Relaxed structures from a DFT study of S on Sb's site at the coherent twin boundary on (111) in GaSb (F-43m)

They can include metastable forms and reference structures, such as a clean host or a free molecule. Learned potentials proposed many of the starting structures, and made any amorphous part.

A guest at one site (Ga120SSb119, charge +1), relaxed in r2SCAN:
240
Lattice="13.009 -7.5107 0 0 15.0215 0 0 0 35.4334" pbc="T T T"
Ga 10.852 -3.761 0
Ga 6.495 3.75 0.001
Ga 2.169 11.278 0
Sb 6.509 -3.758 2.637
Sb -0.001 -0.001 2.648
Sb 4.337 -0.001 2.648
Sb 8.677 -0.002 2.637
Sb 2.168 3.756 2.648
Sb 10.837 3.752 2.637
Sb 0 7.515 2.637
Sb 4.337 7.515 2.637
Sb 8.668 7.509 2.637
Sb 10.856 -3.764 2.666
Sb 6.489 3.746 2.666
Sb 2.168 11.284 2.666
Ga 6.511 -1.255 3.512
Ga 10.846 -1.252 3.522
Ga 8.671 2.5 3.522
Ga 13.008 2.508 3.522
Ga 2.169 6.266 3.512
Ga 6.501 6.259 3.522
Ga 10.835 6.256 3.512
Ga 4.339 10.018 3.522
Ga 8.676 10.011 3.522
Ga 2.169 -1.225 3.554
Ga 0.024 2.49 3.554
Ga 4.314 2.49 3.554
Sb 6.512 -1.256 6.165
Sb 2.168 -1.246 6.237
Sb 10.841 -1.248 6.178
Sb 0.005 2.5 6.237
Sb 4.331 2.5 6.237
Sb 8.676 2.502 6.178
Sb 13.006 2.502 6.178
Sb 2.168 6.267 6.165
Sb 6.504 6.262 6.178
Sb 10.833 6.254 6.165
Sb 4.339 10.012 6.178
Sb 8.67 10.013 6.178
Ga 4.354 -2.507 7.06
Ga 8.678 -2.506 7.062
Ga 6.517 1.239 7.06
Ga 10.842 1.252 7.07
Ga 0.006 5.024 7.06
Ga 4.332 5.024 7.06
Ga 8.669 5.005 7.062
Ga 12.993 5.004 7.06
Ga 10.83 8.75 7.06
Ga 2.169 8.768 7.062
Ga 6.505 8.763 7.07
Ga 2.169 1.252 7.177
Sb 10.886 -6.284 9.727
Sb 4.335 -2.453 9.727
Sb 8.683 -2.51 9.734
Sb 6.459 1.227 9.727
Sb 10.84 1.252 9.74
Sb 0.043 4.981 9.727
Sb 4.293 4.98 9.727
Sb 8.662 5.001 9.733
Sb 2.168 8.775 9.734
Sb 6.504 8.762 9.74
Sb 0.001 12.569 9.727
S 2.167 1.251 9.751
Ga 8.701 -5.014 10.633
Ga 6.52 -1.262 10.643
Ga 10.859 -1.275 10.633
Ga 2.168 -1.151 10.594
Ga 0.087 2.453 10.594
Ga 4.247 2.452 10.594
Ga 8.642 2.498 10.633
Ga 6.484 6.236 10.633
Ga 10.824 6.249 10.643
Ga 2.167 6.277 10.643
Ga 0.008 10.042 10.633
Ga 4.326 10.041 10.633
Sb 6.509 -1.254 13.287
Sb 10.849 -1.252 13.278
Sb 2.169 -1.206 13.255
Sb 0.04 2.481 13.255
Sb 4.297 2.481 13.254
Sb 8.669 2.497 13.278
Sb 13.006 2.51 13.278
Sb 2.168 6.264 13.287
Sb 6.497 6.259 13.278
Sb 10.837 6.256 13.287
Sb 4.34 10.021 13.278
Sb 8.677 10.008 13.278
Ga 10.856 -3.764 14.13
Ga 6.49 3.747 14.13
Ga 2.168 11.283 14.13
Ga 6.51 -3.757 14.17
Ga 4.344 -0.004 14.178
Ga 8.676 -0.005 14.17
Ga 2.168 3.764 14.178
Ga 10.835 3.754 14.17
Ga 0.001 7.516 14.169
Ga 4.334 7.516 14.17
Ga 8.669 7.507 14.17
Ga 13.001 7.506 14.178
Sb 6.508 -3.757 16.819
Sb 10.856 -3.764 16.793
Sb 0 0 16.825
Sb 4.337 0 16.825
Sb 8.676 -0.003 16.819
Sb 6.489 3.746 16.793
Sb 2.168 3.755 16.825
Sb 10.837 3.753 16.819
Sb 0 7.515 16.819
Sb 4.336 7.515 16.819
Sb 8.669 7.508 16.819
Sb 2.168 11.283 16.793
Ga 8.684 -2.511 17.691
Ga 13.008 -2.502 17.702
Ga 2.168 1.251 17.709
Ga 6.506 1.251 17.702
Ga 10.84 1.251 17.708
Ga 4.337 5.009 17.702
Ga 8.66 5 17.691
Ga 13.007 5.005 17.702
Ga 2.168 8.776 17.691
Ga 6.504 8.762 17.708
Ga 10.838 8.762 17.702
Ga 4.337 12.515 17.702
Sb 8.679 -2.508 20.347
Sb 8.666 5.003 20.347
Sb 2.168 8.77 20.347
Sb 10.84 -6.258 20.355
Sb 2.168 1.251 20.36
Sb 6.505 1.252 20.355
Sb 10.841 1.251 20.359
Sb -0.001 5.007 20.355
Sb 4.337 5.007 20.355
Sb 6.504 8.762 20.359
Sb 0 12.517 20.355
Sb 4.336 12.517 20.355
Ga 8.672 -5.008 21.242
Ga 13.008 -5.007 21.242
Ga 6.508 -1.255 21.233
Ga 10.84 -1.253 21.242
Ga 4.336 2.503 21.242
Ga 8.672 2.503 21.242
Ga 2.168 6.263 21.233
Ga 6.504 6.258 21.242
Ga 10.836 6.256 21.233
Ga -0.001 10.014 21.242
Ga 4.336 10.014 21.242
Ga 2.168 13.768 21.242
Sb 8.673 -5.007 23.894
Sb 2.168 -1.252 23.894
Sb 6.506 -1.253 23.888
Sb 10.841 -1.252 23.894
Sb 0 2.503 23.894
Sb 4.337 2.503 23.894
Sb 8.672 2.503 23.894
Sb 2.168 6.261 23.888
Sb 6.504 6.258 23.894
Sb 10.839 6.258 23.888
Sb 0 10.014 23.894
Sb 4.336 10.014 23.894
Ga 6.504 -3.755 24.782
Ga 10.84 -3.756 24.783
Ga 4.338 -0.002 24.78
Ga 8.672 -0.001 24.782
Ga 2.168 3.757 24.78
Ga 6.504 3.755 24.783
Ga 10.84 3.755 24.782
Ga 0 7.51 24.782
Ga 4.335 7.51 24.782
Ga 8.672 7.51 24.782
Ga 13.006 7.509 24.78
Ga 2.168 11.265 24.783
Sb 6.505 -3.755 27.455
Sb 10.842 -3.755 27.455
Sb 4.339 -0.001 27.454
Sb 8.673 0 27.455
Sb 2.169 3.758 27.454
Sb 6.505 3.755 27.455
Sb 10.841 3.756 27.455
Sb 0.001 7.511 27.455
Sb 4.336 7.511 27.455
Sb 8.673 7.51 27.455
Sb 2.169 11.266 27.455
Sb -0.001 15.021 27.454
Ga 8.675 -5.007 28.342
Ga 2.169 -1.251 28.34
Ga 6.507 -1.252 28.346
Ga 10.843 -1.252 28.342
Ga 0.002 2.504 28.34
Ga 4.337 2.504 28.34
Ga 8.673 2.504 28.342
Ga 2.169 6.261 28.346
Ga 6.505 6.259 28.342
Ga 10.841 6.259 28.346
Ga 0.001 10.015 28.342
Ga 4.337 10.015 28.342
Sb 8.674 -5.008 30.996
Sb 2.168 -1.252 30.995
Sb 6.507 -1.253 31.002
Sb 10.842 -1.253 30.996
Sb 0 2.503 30.995
Sb 4.336 2.503 30.995
Sb 8.671 2.503 30.996
Sb 2.168 6.262 31.002
Sb 6.503 6.258 30.996
Sb 10.838 6.257 31.002
Sb 0 10.015 30.996
Sb 4.336 10.015 30.996
Ga 10.842 -6.259 31.879
Ga 4.336 -2.503 31.879
Ga 8.678 -2.506 31.883
Ga 2.169 1.252 31.875
Ga 6.504 1.252 31.879
Ga 10.841 1.252 31.874
Ga 0.001 5.006 31.879
Ga 4.336 5.006 31.879
Ga 8.669 5.005 31.883
Ga 2.169 8.768 31.883
Ga 6.505 8.763 31.874
Ga 0.001 12.519 31.879
Sb 10.842 -6.26 34.539
Sb 4.337 -2.502 34.539
Sb 8.681 -2.509 34.543
Sb 2.168 1.252 34.534
Sb 6.504 1.251 34.539
Sb 10.841 1.252 34.53
Sb 0.001 5.007 34.539
Sb 4.335 5.007 34.539
Sb 8.664 5.002 34.543
Sb 2.168 8.772 34.543
Sb 6.505 8.762 34.53
Sb 0 12.519 34.539
Ga 6.507 -3.756 35.414
Ga 0.003 0.002 35.419
Ga 4.335 0.002 35.419
Ga 8.676 -0.001 35.414
Ga 2.169 3.753 35.419
Ga 10.839 3.754 35.414
Ga 0.001 7.514 35.414
Ga 4.337 7.514 35.414
Ga 8.671 7.51 35.414

A guest at one site (Ga120SSb119, charge +1), relaxed in r2SCAN:
240
Lattice="13.009 -7.5107 0 0 15.0215 0 0 0 35.4334" pbc="T T T"
Ga 4.337 0.029 0.011
Ga 2.193 3.741 0.012
Ga 6.48 3.741 0.011
Sb 10.836 -3.754 2.639
Sb -0.001 0 2.635
Sb 8.673 0 2.635
Sb 13.006 0.004 2.639
Sb 10.846 3.756 2.639
Sb 4.336 7.512 2.635
Sb 8.676 7.515 2.639
Sb 2.166 11.261 2.639
Sb 6.507 11.261 2.639
Sb 4.336 0.011 2.693
Sb 2.178 3.75 2.694
Sb 6.495 3.75 2.693
Ga 8.674 -5.007 3.532
Ga 12.999 -5.01 3.516
Ga 6.513 -1.259 3.516
Ga 10.841 -1.251 3.518
Ga 8.684 2.501 3.516
Ga 2.166 6.27 3.516
Ga 6.508 6.27 3.516
Ga 10.842 6.259 3.518
Ga 0.001 10.015 3.532
Ga 4.337 10.014 3.518
Ga 2.161 13.762 3.516
Ga 4.337 2.504 3.641
Sb 8.673 -5.007 6.185
Sb 2.208 -1.224 6.164
Sb 6.465 -1.224 6.164
Sb 10.829 -1.245 6.169
Sb 0.044 2.524 6.164
S 4.335 2.503 6.185
Sb 8.628 2.524 6.164
Sb 2.172 6.211 6.164
Sb 6.501 6.21 6.164
Sb 10.852 6.266 6.169
Sb 0 10.015 6.184
Sb 4.336 10.001 6.169
Ga 2.258 1.303 7.036
Ga 6.415 1.303 7.036
Ga 4.336 4.907 7.037
Ga 10.872 -6.256 7.076
Ga 8.656 -2.479 7.076
Ga 12.993 -2.494 7.073
Ga 10.811 1.255 7.076
Ga 8.69 5.017 7.073
Ga 2.181 8.736 7.076
Ga 6.492 8.736 7.076
Ga 0.018 12.543 7.076
Ga 4.337 12.5 7.072
Sb 10.847 -6.257 9.74
Sb 8.667 -2.499 9.74
Sb 12.998 -2.498 9.736
Sb 2.203 1.273 9.716
Sb 6.468 1.272 9.715
Sb 10.834 1.254 9.74
Sb 4.336 4.965 9.717
Sb 8.682 5.013 9.736
Sb 2.169 8.756 9.74
Sb 6.503 8.756 9.74
Sb 0.005 12.522 9.741
Sb 4.336 12.506 9.736
Ga 8.671 -5.008 10.627
Ga 2.176 -1.247 10.611
Ga 6.494 -1.247 10.611
Ga 10.832 -1.248 10.634
Ga 0.008 2.508 10.611
Ga 8.662 2.508 10.611
Ga 13.008 2.503 10.627
Ga 2.167 6.248 10.611
Ga 6.503 6.248 10.611
Ga 10.848 6.263 10.634
Ga 4.335 10.005 10.634
Ga 4.335 2.503 10.683
Sb 8.673 -5.007 13.275
Sb 10.841 -1.251 13.28
Sb 2.169 -1.242 13.265
Sb 6.504 -1.242 13.266
Sb 0.009 2.5 13.266
Sb 4.336 2.504 13.316
Sb 8.664 2.5 13.266
Sb 2.176 6.254 13.266
Sb 6.497 6.254 13.266
Sb 10.841 6.259 13.28
Sb 0 10.015 13.275
Sb 4.336 10.014 13.28
Ga 10.846 -3.759 14.155
Ga 6.505 -3.749 14.155
Ga 0.001 0.001 14.162
Ga 4.336 -0.008 14.172
Ga 8.671 0.001 14.162
Ga 2.161 3.759 14.173
Ga 6.511 3.759 14.173
Ga 10.835 3.752 14.155
Ga 0.005 7.508 14.155
Ga 4.336 7.51 14.163
Ga 8.667 7.508 14.155
Ga 2.167 11.272 14.155
Sb 6.505 -3.752 16.81
Sb 10.844 -3.757 16.81
Sb 0.001 0.001 16.815
Sb 4.336 -0.002 16.823
Sb 8.672 0.001 16.815
Sb 2.166 3.757 16.823
Sb 6.507 3.757 16.823
Sb 10.838 3.754 16.81
Sb 0.003 7.509 16.81
Sb 4.337 7.51 16.815
Sb 8.67 7.509 16.81
Sb 2.168 11.27 16.81
Ga 8.674 -2.505 17.697
Ga 13.007 -2.502 17.705
Ga 2.167 1.251 17.704
Ga 6.505 1.251 17.704
Ga 10.842 1.251 17.697
Ga 4.336 5.008 17.704
Ga 8.674 5.008 17.705
Ga 13.007 5.006 17.697
Ga 2.168 8.765 17.697
Ga 6.504 8.765 17.697
Ga 10.839 8.762 17.697
Ga 4.336 12.515 17.705
Sb 10.84 -6.259 20.353
Sb 4.336 -2.505 20.358
Sb 8.674 -2.504 20.352
Sb 2.168 1.252 20.358
Sb 6.505 1.252 20.358
Sb 10.842 1.252 20.353
Sb -0.001 5.008 20.358
Sb 4.336 5.008 20.358
Sb 8.674 5.008 20.359
Sb 2.168 8.764 20.352
Sb 6.505 8.764 20.353
Sb -0.001 12.517 20.352
Ga 8.672 -5.007 21.239
Ga 13.007 -5.008 21.24
Ga 6.505 -1.253 21.24
Ga 10.839 -1.251 21.24
Ga 4.336 2.503 21.241
Ga 8.674 2.503 21.24
Ga 2.168 6.26 21.24
Ga 6.504 6.26 21.24
Ga 10.842 6.26 21.24
Ga 0 10.014 21.239
Ga 4.336 10.012 21.24
Ga 2.166 13.769 21.24
Sb 8.673 -5.007 23.894
Sb 2.167 -1.252 23.894
Sb 6.506 -1.252 23.894
Sb 10.84 -1.251 23.894
Sb 0 2.503 23.894
Sb 4.337 2.504 23.895
Sb 8.674 2.503 23.894
Sb 2.169 6.26 23.894
Sb 6.504 6.26 23.894
Sb 10.842 6.259 23.894
Sb 0 10.014 23.894
Sb 4.337 10.014 23.894
Ga 6.504 -3.756 24.781
Ga 10.841 -3.755 24.781
Ga -0.001 -0.001 24.786
Ga 4.336 -0.001 24.78
Ga 8.673 -0.001 24.786
Ga 2.167 3.756 24.78
Ga 6.505 3.756 24.78
Ga 10.84 3.755 24.781
Ga -0.001 7.51 24.781
Ga 4.336 7.511 24.786
Ga 8.672 7.51 24.781
Ga 2.168 11.266 24.781
Sb 6.506 -3.754 27.456
Sb 10.842 -3.756 27.456
Sb 4.337 0 27.455
Sb 8.676 -0.001 27.462
Sb 2.169 3.756 27.455
Sb 6.506 3.756 27.455
Sb 10.841 3.755 27.456
Sb 0.002 7.511 27.456
Sb 4.337 7.514 27.462
Sb 8.672 7.511 27.456
Sb 13.007 7.51 27.462
Sb 2.169 11.268 27.456
Ga 8.674 -5.006 28.34
Ga 2.17 -1.251 28.343
Ga 6.505 -1.251 28.343
Ga 10.847 -1.254 28.347
Ga 0.002 2.505 28.344
Ga 4.338 2.504 28.339
Ga 8.673 2.505 28.344
Ga 2.17 6.259 28.343
Ga 6.506 6.259 28.344
Ga 10.838 6.257 28.348
Ga 0.002 10.015 28.34
Ga 4.338 10.021 28.347
Sb 8.673 -5.007 30.994
Sb 2.168 -1.251 31
Sb 6.505 -1.251 31
Sb 10.849 -1.257 31.005
Sb 0.001 2.503 31
Sb 4.336 2.503 30.994
Sb 8.672 2.503 31
Sb 2.169 6.259 31
Sb 6.504 6.259 31
Sb 10.833 6.254 31.005
Sb 0 10.014 30.994
Sb 4.336 10.024 31.005
Ga 4.337 -2.492 31.895
Ga 8.675 -2.504 31.875
Ga 2.171 1.253 31.877
Ga 6.503 1.253 31.877
Ga 10.843 1.251 31.875
Ga 0.01 5.002 31.895
Ga 4.337 5.005 31.877
Ga 8.664 5.002 31.895
Ga 13.008 5.007 31.875
Ga 2.17 8.765 31.875
Ga 6.505 8.765 31.875
Ga 10.84 8.761 31.876
Sb 8.676 -2.505 34.533
Sb 10.844 1.25 34.533
Sb 2.167 1.251 34.539
Sb 6.506 1.251 34.539
Sb 4.336 5.008 34.539
Sb 13.006 5.006 34.533
Sb 2.169 8.766 34.533
Sb 6.504 8.766 34.533
Sb 10.838 8.76 34.533
Sb 4.336 -2.486 34.561
Sb 0.016 4.998 34.561
Sb 8.657 4.998 34.561
Ga 6.507 -3.752 35.416
Ga 10.843 -3.758 35.416
Ga 8.677 -0.001 35.412
Ga 10.84 3.752 35.416
Ga 0.004 7.512 35.416
Ga 4.337 7.515 35.412
Ga 8.67 7.512 35.416
Ga 13.006 7.509 35.412
Ga 2.167 11.269 35.416

A guest at one site (Ga120SSb119, charge +1), relaxed in r2SCAN:
240
Lattice="13.009 -7.5107 0 0 15.0215 0 0 0 35.4334" pbc="T T T"
Sb 10.845 -3.758 2.646
Sb 6.505 -3.75 2.646
Sb -0.001 0 2.642
Sb 4.336 -0.002 2.641
Sb 8.673 0 2.642
Sb 2.166 3.756 2.641
Sb 6.506 3.756 2.641
Sb 10.836 3.752 2.646
Sb 0.005 7.508 2.647
Sb 4.336 7.512 2.642
Sb 8.668 7.508 2.646
Sb 2.168 11.272 2.646
Ga 8.673 -5.007 3.521
Ga 10.843 -1.252 3.521
Ga 2.168 -1.245 3.533
Ga 6.506 -1.245 3.533
Ga 0.006 2.5 3.533
Ga 4.337 2.504 3.509
Ga 8.668 2.499 3.533
Ga 2.175 6.257 3.533
Ga 6.498 6.257 3.533
Ga 10.84 6.259 3.521
Ga 0 10.015 3.521
Ga 4.337 10.016 3.521
Sb 8.672 -5.007 6.177
Sb 10.84 -1.252 6.177
Sb 2.169 -1.242 6.194
Sb 6.503 -1.242 6.194
Sb 0.009 2.5 6.194
Sb 4.336 2.503 6.17
Sb 8.663 2.5 6.194
Sb 2.176 6.253 6.195
Sb 6.496 6.253 6.194
Sb 10.841 6.259 6.177
Sb 0 10.014 6.177
Sb 4.336 10.014 6.177
Ga 10.841 -6.259 7.062
Ga 4.337 -2.505 7.063
Ga 8.673 -2.503 7.062
Ga 2.189 1.264 7.093
Ga 6.484 1.264 7.093
Ga 10.841 1.252 7.062
Ga -0.001 5.008 7.063
Ga 4.337 4.984 7.093
Ga 8.674 5.008 7.063
Ga 2.169 8.763 7.062
Ga 6.505 8.763 7.062
Ga 0 12.518 7.062
Sb 8.677 -2.506 9.737
Sb 13.007 -2.503 9.737
Sb 10.844 1.248 9.737
Sb 8.674 5.008 9.737
Sb 13.003 5.004 9.737
Sb 2.168 8.767 9.737
Sb 6.503 8.767 9.737
Sb 10.836 8.759 9.737
Sb 4.336 12.516 9.737
Sb 2.176 1.256 9.793
Sb 6.494 1.257 9.793
Sb 4.335 4.996 9.793
Ga 12.996 -5.006 10.62
Ga 6.507 -1.264 10.62
Ga 10.84 -1.253 10.626
Ga 8.683 2.505 10.619
Ga 13.007 2.503 10.628
Ga 2.159 6.267 10.62
Ga 6.511 6.267 10.619
Ga 10.839 6.258 10.626
Ga 4.335 10.014 10.626
Ga 8.671 10.013 10.628
Ga 2.163 13.757 10.62
Ga 4.334 2.502 10.742
Sb 8.673 -5.008 13.278
Sb 10.85 -1.257 13.276
Sb 2.172 -1.206 13.266
Sb 6.501 -1.206 13.266
Sb 0.042 2.483 13.266
S 4.336 2.503 13.276
Sb 8.631 2.483 13.266
Sb 2.206 6.232 13.266
Sb 6.466 6.232 13.266
Sb 10.832 6.253 13.276
Sb 0 10.014 13.278
Sb 4.337 10.025 13.276
Ga 4.336 0.099 14.128
Ga 2.254 3.705 14.128
Ga 6.42 3.706 14.13
Ga 10.867 -3.761 14.17
Ga 6.495 -3.731 14.171
Ga 8.685 -0.009 14.174
Ga 10.814 3.75 14.171
Ga 0.017 7.49 14.171
Ga 4.336 7.525 14.173
Ga 8.655 7.489 14.171
Ga 12.996 7.502 14.174
Ga 2.177 11.291 14.17
Sb 10.845 -3.762 16.817
Sb 6.509 -3.75 16.817
Sb 4.337 0.047 16.792
Sb 8.677 -0.003 16.822
Sb 2.209 3.731 16.791
Sb 6.464 3.731 16.793
Sb 10.838 3.748 16.817
Sb 0.008 7.511 16.817
Sb 4.337 7.514 16.822
Sb 8.666 7.511 16.817
Sb 13.006 7.508 16.822
Sb 2.165 11.272 16.817
Ga 4.336 -2.487 17.668
Ga 8.678 -2.505 17.709
Ga 2.16 1.246 17.717
Ga 6.513 1.246 17.717
Ga 10.844 1.247 17.709
Ga 0.015 4.998 17.668
Ga 4.336 5.016 17.717
Ga 8.658 4.998 17.668
Ga 13.004 5.006 17.709
Ga 2.171 8.766 17.709
Ga 6.502 8.766 17.709
Ga 10.838 8.758 17.709
Sb 4.337 -2.486 20.331
Sb 0.016 4.998 20.331
Sb 8.658 4.998 20.331
Sb 8.677 -2.506 20.358
Sb 10.845 1.249 20.359
Sb 2.169 1.251 20.364
Sb 6.505 1.251 20.364
Sb 4.337 5.007 20.364
Sb 13.006 5.005 20.358
Sb 2.17 8.766 20.358
Sb 6.505 8.766 20.358
Sb 10.838 8.759 20.358
Ga 8.673 -5.008 21.246
Ga 13.007 -5.009 21.241
Ga 6.506 -1.255 21.241
Ga 10.853 -1.26 21.229
Ga 4.336 2.503 21.248
Ga 8.675 2.502 21.241
Ga 2.168 6.26 21.241
Ga 6.506 6.26 21.241
Ga 10.829 6.251 21.229
Ga 0 10.013 21.246
Ga 4.337 10.028 21.229
Ga 2.167 13.767 21.241
Sb 8.674 -5.008 23.896
Sb 2.17 -1.253 23.892
Sb 6.505 -1.253 23.892
Sb 10.848 -1.256 23.884
Sb 0 2.504 23.892
Sb 4.337 2.503 23.897
Sb 8.674 2.504 23.892
Sb 2.168 6.258 23.892
Sb 6.506 6.258 23.892
Sb 10.835 6.255 23.884
Sb 0.001 10.014 23.896
Sb 4.337 10.021 23.884
Ga 6.505 -3.756 24.784
Ga 10.841 -3.756 24.784
Ga 4.337 -0.002 24.784
Ga 8.677 -0.003 24.774
Ga 2.168 3.755 24.784
Ga 6.505 3.755 24.784
Ga 10.841 3.754 24.784
Ga 0 7.51 24.784
Ga 4.337 7.514 24.774
Ga 8.673 7.51 24.783
Ga 13.005 7.508 24.774
Ga 2.168 11.265 24.784
Sb 0 -0.001 27.448
Sb 8.675 -0.001 27.448
Sb 4.338 7.512 27.448
Sb 6.505 -3.756 27.455
Sb 10.842 -3.755 27.454
Sb 4.338 -0.001 27.455
Sb 2.169 3.756 27.455
Sb 6.506 3.756 27.455
Sb 10.842 3.756 27.454
Sb 0.001 7.51 27.455
Sb 8.674 7.51 27.454
Sb 2.17 11.266 27.455
Ga 8.675 -5.007 28.342
Ga 2.168 -1.251 28.341
Ga 6.508 -1.251 28.341
Ga 10.842 -1.251 28.343
Ga 0.001 2.502 28.341
Ga 4.338 2.504 28.342
Ga 8.675 2.502 28.341
Ga 2.171 6.261 28.341
Ga 6.505 6.261 28.341
Ga 10.843 6.26 28.342
Ga 0.002 10.015 28.342
Ga 4.338 10.014 28.343
Sb 8.673 -5.007 30.995
Sb 2.167 -1.252 30.994
Sb 6.506 -1.252 30.994
Sb 10.841 -1.252 30.995
Sb 0 2.502 30.994
Sb 4.337 2.503 30.994
Sb 8.674 2.502 30.994
Sb 2.169 6.26 30.994
Sb 6.504 6.26 30.994
Sb 10.842 6.259 30.995
Sb 0 10.014 30.995
Sb 4.337 10.014 30.995
Ga 10.841 -6.259 31.88
Ga 4.337 -2.503 31.875
Ga 8.674 -2.504 31.88
Ga 2.169 1.252 31.877
Ga 6.505 1.252 31.877
Ga 10.843 1.251 31.88
Ga 0.001 5.007 31.875
Ga 4.337 5.007 31.877
Ga 8.673 5.007 31.875
Ga 2.169 8.764 31.88
Ga 6.505 8.764 31.88
Ga 0 12.517 31.88
Sb 4.336 -2.504 34.533
Sb 8.675 -2.504 34.537
Sb 2.168 1.252 34.534
Sb 6.505 1.252 34.534
Sb 10.843 1.25 34.537
Sb 0 5.007 34.533
Sb 4.336 5.007 34.534
Sb 8.673 5.007 34.533
Sb 13.007 5.006 34.537
Sb 2.169 8.765 34.537
Sb 6.504 8.765 34.537
Sb 10.839 8.761 34.537
Ga 6.505 -3.752 35.421
Ga 10.844 -3.757 35.421
Ga 0.001 0 35.417
Ga 4.337 0 35.416
Ga 8.673 0 35.417
Ga 2.168 3.756 35.416
Ga 6.506 3.756 35.416
Ga 10.839 3.754 35.421
Ga 0.004 7.509 35.421
Ga 4.337 7.511 35.417
Ga 8.67 7.509 35.421
Ga 2.169 11.27 35.421
